Relaxed surfaces of Cu2Ga2Te3S (C2)

Miller indices refer to the conventional cell with roughly a = 13.1 Å, b = 5.9 Å, c = 5.9 Å, beta = 116.0°. A slab's termination, or an adsorbate's site, needn't be the most stable one. Unless it was free, the lattice is the bulk crystal's, which may come from another functional.

A (11-1) slab (6 Cu, 6 Ga, 3 S and 9 Te atoms), relaxed in r2SCAN+rVV10 with the first 8 atoms held:
24
Lattice="7.0726 0 0 -2.3276 6.7363 0 0 0 24.7399" pbc="T T F"
Ga 1.739 0.14 11.25
Te -0.592 4.261 11.327
Te 4.193 0.994 11.459
Cu 4.045 3.548 11.62
Te 0.574 0.916 13.49
Ga 0.742 3.552 13.451
S 2.961 4.305 13.465
Cu 2.961 6.574 13.455
Te -0.342 4.417 6.912
Te 4.236 0.883 7.147
Ga 4.709 3.319 7.845
Cu -0.339 6.692 7.982
Cu 0.432 3.296 9.115
Ga 5.471 0.121 9.315
S 0.592 0.975 9.372
Te 2.904 4.241 9.444
Ga 4.069 3.467 15.359
Te 4.004 0.847 15.467
Te -0.564 4.393 15.564
Cu 1.49 0.223 15.833
Cu 0.863 2.968 17.051
Ga 3.518 6.71 17.052
Te 3.049 4.206 17.66
S 0.613 0.919 17.786

A (110) slab (6 Cu, 6 Ga, 3 S and 9 Te atoms), relaxed in r2SCAN+rVV10 with the first 10 atoms held:
24
Lattice="5.8156 0 0 -2.8412 6.4768 0 0 0 29.0805" pbc="T T F"
Te 0 1.924 11.529
Cu -1.597 3.798 12.341
Te -0.06 5.801 12.782
Cu 1.597 1.465 13.519
S 2.908 3.224 14.103
Ga 1.57 5.059 14.676
Te 0.06 0.629 15.392
Ga 4.246 2.594 15.92
Te 0 4.554 16.74
Cu -1.597 6.428 17.552
Te 0.274 3.153 7.178
Cu 4.338 1.68 7.962
Cu -0.844 4.951 8.565
S 2.835 0.54 8.982
Ga 1.435 2.45 9.377
Te 3.034 4.434 10.125
Ga 1.446 6.421 10.735
Te 2.802 1.96 18.011
Cu 1.471 4.002 18.802
S 2.791 5.827 19.207
Ga 4.438 1.271 19.943
Ga -1.197 5.4 20.47
Te 0.107 3.233 20.843
Te 2.794 0.697 21.868

A (101) slab (10 Cu, 10 Ga, 5 S and 15 Te atoms), relaxed in r2SCAN+rVV10:
40
Lattice="5.837 0 0 0 16.3074 0 0 0 22.9307" pbc="T T F"
Te 4.07 16.26 6.957
Te 4.226 4.239 7.099
Te 4.227 8.19 7.194
S 4.287 12.343 7.323
Cu 5.197 2.01 7.798
Ga 5.294 14.321 7.918
Ga 5.186 10.423 8.048
Cu 5.526 6.176 8.064
Te 1.451 1.952 9.209
Ga 2.794 4.22 9.21
Cu 3.068 12.266 9.256
Cu 3.291 0.08 9.433
S 1.424 6.141 9.415
Ga 2.741 8.022 9.357
Te 1.428 10.312 9.547
Te 1.504 14.351 9.48
Cu 0.041 6.123 11.208
Ga 5.765 1.957 11.316
Te 4.296 4.125 11.418
S 4.395 0.047 11.465
Te 4.343 8.201 11.465
Te 4.296 12.277 11.513
Ga 5.765 14.446 11.615
Cu 0.041 10.279 11.723
Te 1.428 6.09 13.383
Cu 3.291 0.015 13.497
Te 1.504 2.051 13.45
S 1.424 10.261 13.515
Ga 2.741 8.38 13.574
Cu 3.068 4.136 13.674
Ga 2.794 12.182 13.721
Te 1.451 14.45 13.722
Ga 5.186 5.979 14.883
Cu 5.526 10.226 14.867
Ga 5.294 2.081 15.013
Cu 5.197 14.392 15.132
S 4.287 4.059 15.607
Te 4.227 8.212 15.737
Te 4.226 12.163 15.832
Te 4.07 0.142 15.974

A (210) slab (10 Cu, 10 Ga, 5 S and 15 Te atoms), relaxed in r2SCAN+rVV10 with the first 8 atoms held:
40
Lattice="5.8156 0 0 0.1332 16.4319 0 0 0 22.8069" pbc="T T F"
Ga 4.379 13.199 11.238
Ga 4.544 9.001 11.329
Te 5.756 2.961 11.352
Cu 4.572 5.224 11.372
S 0.067 7.078 11.369
Te 0.193 11.169 11.36
Te 0.133 15.319 11.393
Cu 4.218 0.921 11.569
Te 0.263 6.98 6.963
Te 0.259 11.317 7.01
Te 0.284 15.219 6.983
S 0.161 3.012 7.352
Cu 5.061 1.024 7.705
Ga 4.941 9.196 7.699
Ga 4.873 4.911 7.864
Cu 4.747 13.275 7.919
Ga 1.48 2.803 9.242
Cu 1.636 11.411 9.209
Ga 1.613 15.113 9.154
Te 3.082 0.798 9.266
Te 2.91 9.132 9.278
S 3.023 13.229 9.332
Te 2.876 5.067 9.428
Cu 1.259 7.112 9.392
S 2.785 0.871 13.323
Ga 1.6 2.929 13.388
Te 3.03 5.083 13.404
Ga 1.33 7.124 13.441
Te 2.965 9.2 13.446
Te 2.928 13.218 13.435
Cu 1.617 15.438 13.513
Cu 1.255 11.206 13.681
Ga 4.659 0.813 14.576
Ga 5.08 12.931 14.835
Cu 4.894 5.07 15.044
Cu 4.969 9.319 14.995
Te 0.103 2.841 15.553
Te 0.22 7.159 15.74
S 0.185 11.145 15.674
Te 0.162 15.242 15.67

A (30-1) slab (12 Cu, 12 Ga, 6 S and 18 Te atoms), relaxed in r2SCAN+rVV10:
48
Lattice="5.837 0 0 0 16.4963 0 0 0 24.6829" pbc="T T F"
Te 4.254 4.092 6.887
Te 4.28 12.484 7.031
Te 4.221 8.164 7.05
S 4.282 0.029 7.233
Cu 3.28 1.934 7.747
Cu 3.211 14.663 7.719
Ga 3.062 10.36 7.752
Ga 3.003 6.011 7.877
Ga 5.448 0.115 9.125
Cu 5.554 4.324 9.105
Te 1.22 2.206 9.203
Cu 5.736 7.971 9.19
S 1.239 6.129 9.34
Te 1.287 14.537 9.307
Te 1.131 10.251 9.39
Ga 5.534 12.501 9.358
Te 4.115 8.288 11.173
Te 4.208 4.128 11.314
Ga 2.561 6.172 11.298
Cu 2.834 10.525 11.292
S 4.169 12.372 11.273
Cu 2.895 14.253 11.311
Ga 2.564 2.036 11.442
Te 4.182 16.476 11.425
Ga 5.483 12.433 13.241
Te 1.263 14.49 13.258
Cu 5.814 0.216 13.372
S 1.251 2.097 13.41
Cu 5.753 3.945 13.391
Ga 5.479 8.298 13.385
Te 1.289 10.342 13.369
Te 1.196 6.182 13.509
Ga 2.615 1.968 15.325
Te 4.049 4.219 15.293
S 4.157 8.34 15.342
Te 4.206 16.428 15.376
Cu 2.817 6.498 15.493
Te 4.139 12.264 15.48
Cu 2.635 10.145 15.578
Ga 2.53 14.354 15.558
Ga 0.085 8.458 16.806
Ga 0.143 4.11 16.931
Cu 0.361 12.536 16.936
Cu 0.293 16.302 16.964
S 1.364 14.441 17.45
Te 1.303 6.305 17.632
Te 1.361 1.986 17.652
Te 1.336 10.377 17.796

A (20-1) slab (6 Cu, 6 Ga, 3 S and 9 Te atoms), relaxed in r2SCAN+rVV10 with the first 10 atoms held:
24
Lattice="5.837 0 0 -2.9185 6.5022 0 0 0 29.1346" pbc="T T F"
Te 1.299 5.209 11.662
Cu 0.002 3.092 12.301
S 1.317 1.33 12.869
Cu 2.921 6.071 13.436
Te -1.62 3.954 14.076
Ga 2.655 1.946 14.691
Te 4.27 0 15.455
Ga -0.263 4.556 16.219
Te 1.299 2.548 16.833
Cu 0.002 0.431 17.473
S 1.639 3.863 7.564
Cu 0.046 5.18 8.037
Cu 0.234 2.553 8.64
Te 1.217 0.152 8.855
Ga 2.602 4.598 9.474
Te 4.232 2.674 10.321
Ga 2.634 0.689 11.026
S -1.59 5.168 18.043
Cu 2.883 3.46 18.636
Te 4.116 1.25 19.183
Ga -0.267 5.652 19.933
Ga 0.215 1.638 20.775
Te 1.462 3.871 20.753
Te -1.624 6.26 22.049

A (11-1) slab (6 Cu, 6 Ga, 3 S and 9 Te atoms), relaxed in r2SCAN+rVV10 with the first 8 atoms held:
24
Lattice="7.0726 0 0 -2.3276 6.7363 0 0 0 24.7884" pbc="T T F"
Ga 0.742 3.552 11.25
Te 0.574 0.916 11.289
S 2.961 4.305 11.264
Cu 2.961 6.574 11.254
Te 4.072 0.899 13.245
Ga 4.075 3.515 13.168
Te -0.544 4.369 13.378
Cu 1.637 0.187 13.539
Te 3.129 4.145 6.82
S 0.655 0.851 7.258
Cu 1.027 3.041 7.642
Ga 3.421 6.497 7.669
Ga 1.805 0.105 9.097
Te -0.613 4.247 9.129
Te 4.202 1.075 9.251
Cu 3.903 3.724 9.256
Te 2.855 4.31 15.324
Ga 5.424 0.202 15.391
S 0.541 1.048 15.356
Cu 0.397 3.357 15.573
Ga -0.349 6.613 16.695
Cu 4.583 3.317 16.796
Te 4.18 0.973 17.555
Te -0.499 4.35 17.784

A (31-1) slab (8 Cu, 8 Ga, 4 S and 12 Te atoms), relaxed in r2SCAN+rVV10 with the first 10 atoms held:
32
Lattice="7.1271 0 0 -0.0369 8.2396 0 0 0 27.4398" pbc="T T F"
Te 2.951 1.061 11.302
Te 6.493 3.224 11.329
Ga 2.961 5.202 13.625
Ga 6.537 7.402 13.815
Cu 2.702 1.076 13.883
Cu 6.615 2.911 13.861
S 0.557 1.06 14.625
Te 4.153 3.067 14.557
Te 0.524 5.155 14.645
Te 4.066 7.318 14.671
Te 1.732 3.201 7.774
Te 5.55 5.147 7.832
Te 1.565 7.058 7.763
Cu 0.443 1.045 7.897
Cu 4.226 2.996 7.902
Ga 4.085 7.23 7.94
S 5.32 1.03 8.085
Cu 1.94 7.092 10.308
Ga 5.416 1.071 10.426
Ga 1.844 3.296 10.358
Cu 5.055 5.199 10.367
S 2.935 5.211 11.241
Te 6.59 7.146 11.214
Ga 0.58 0.99 17.005
Ga 4.2 3.255 17.193
Cu 0.425 5.162 17.174
Cu 4.179 7.078 17.241
S 5.316 5.185 17.77
Te 5.33 1.042 18.1
Te 1.718 3.122 18.117
Te 1.737 7.174 18.082
Ga 6.944 5.283 19.754

A (100) slab (12 Cu, 12 Ga, 6 S and 18 Te atoms), relaxed in r2SCAN+rVV10:
48
Lattice="5.837 0 0 0 11.6313 0 0 0 31.6172" pbc="T T F"
Te 3.811 2.296 7.14
Te 1.891 0.19 7.204
Ga 5.706 1.234 8.683
Ga 4.355 8.084 8.82
Cu 3.24 3.888 8.986
Cu 2.849 10.339 9.03
S 4.197 5.682 9.902
Te 1.224 8.59 9.895
Te 1.257 2.883 10.147
S 4.397 11.529 10.114
Cu 2.893 7.041 11.184
Cu 2.981 1.241 11.318
Ga 5.466 4.53 11.425
Ga 5.722 10.176 11.484
Te 1.375 0.079 12.947
Te 4.221 2.804 12.944
Te 1.302 5.911 12.894
Te 4.199 8.569 12.869
Ga 2.63 4.255 14.428
Ga 2.702 10.044 14.44
Cu 0.021 1.608 14.493
Cu 5.815 7.417 14.486
Te 4.319 0 15.809
S 1.313 2.914 15.827
Te 4.259 5.816 15.809
S 1.313 8.717 15.79
Cu 5.815 4.214 17.132
Cu 0.021 10.023 17.124
Ga 2.702 1.588 17.177
Ga 2.63 7.376 17.189
Te 4.199 3.062 18.749
Te 1.302 5.721 18.723
Te 4.221 8.827 18.673
Te 1.375 11.552 18.67
Ga 5.722 1.456 20.133
Ga 5.466 7.101 20.192
Cu 2.981 10.39 20.299
Cu 2.893 4.59 20.433
S 4.397 0.103 21.503
Te 1.257 8.748 21.47
Te 1.224 3.041 21.722
S 4.197 5.95 21.715
Cu 2.849 1.292 22.587
Cu 3.24 7.744 22.632
Ga 4.355 3.548 22.798
Ga 5.706 10.397 22.934
Te 1.891 11.441 24.413
Te 3.811 9.336 24.477

A (11-1) slab (10 Cu, 10 Ga, 5 S and 15 Te atoms), relaxed in r2SCAN+rVV10 with the first 16 atoms held:
40
Lattice="7.0726 0 0 -2.3276 6.7363 0 0 0 32.9792" pbc="T T F"
Te 0.574 0.916 13.49
Ga 0.742 3.552 13.451
S 2.961 4.305 13.465
Cu 2.961 6.574 13.455
Te 4.072 0.899 15.446
Ga 4.075 3.515 15.369
Te -0.544 4.369 15.579
Cu 1.637 0.187 15.74
Ga 5.406 0.191 17.571
S 0.552 0.943 17.585
Cu 0.553 3.213 17.575
Te 2.91 4.291 17.61
Ga 1.667 0.154 19.489
Te -0.664 4.275 19.566
Te 4.12 1.008 19.698
Cu 3.973 3.562 19.86
Te -0.33 4.416 6.895
Te 4.255 0.87 7.133
Ga 4.733 3.305 7.839
Cu -0.322 6.686 7.973
Cu 0.46 3.291 9.088
Ga 5.49 0.104 9.298
S 0.607 0.976 9.358
Te 2.932 4.222 9.451
Ga 1.742 0.159 11.249
Te -0.575 4.269 11.289
Te 4.214 0.974 11.443
Cu 4.07 3.533 11.652
Te 0.496 0.958 21.727
Ga 0.676 3.601 21.696
S 2.903 4.316 21.707
Cu 2.873 6.593 21.719
Ga 4.012 3.488 23.606
Te 3.927 0.871 23.718
Te -0.629 4.425 23.816
Cu 1.406 0.257 24.069
Cu 0.798 2.995 25.295
Ga 3.449 6.733 25.291
Te 2.985 4.23 25.902
S 0.54 0.948 26.029
